Relaxed surfaces of NiCuN2Li4 (P-3m1)

Miller indices refer to the conventional cell with roughly a = 3.7 Å, c = 7.2 Å. A slab's termination, or an adsorbate's site, needn't be the most stable one. Unless it was free, the lattice is the bulk crystal's, which may come from another functional.

A (10-10) slab (4 Cu, 16 Li, 8 N and 4 Ni atoms, net moment 4.1 μB), relaxed in r2SCAN:
32
Lattice="3.7124 0 0 0 7.1446 0 0 0 25.9283" pbc="T T F"
Li 0 1.635 7.065
Li 0 5.373 7.071
Ni 1.856 0.049 8.023
Cu 1.856 3.622 8.029
N 1.856 1.818 8.147
N 1.856 5.429 8.146
Li 0 2.153 9.255
Li 0 5.894 9.25
Li 1.856 1.249 10.245
Li 1.856 5 10.254
N 0 1.761 11.362
Cu 0 3.564 11.416
N 0 5.364 11.363
Ni 0 7.137 11.402
Li 1.856 1.989 12.395
Li 1.856 5.737 12.4
Li 0 1.407 13.528
Li 0 5.156 13.534
Ni 1.856 0.008 14.527
Cu 1.856 3.581 14.512
N 1.856 1.78 14.565
N 1.856 5.384 14.566
Li 0 2.144 15.674
Li 0 5.895 15.683
Li 1.856 1.251 16.678
Li 1.856 4.992 16.673
N 0 1.716 17.782
N 0 5.326 17.782
Cu 0 3.523 17.9
Ni 0 7.096 17.905
Li 1.856 1.772 18.857
Li 1.856 5.51 18.863
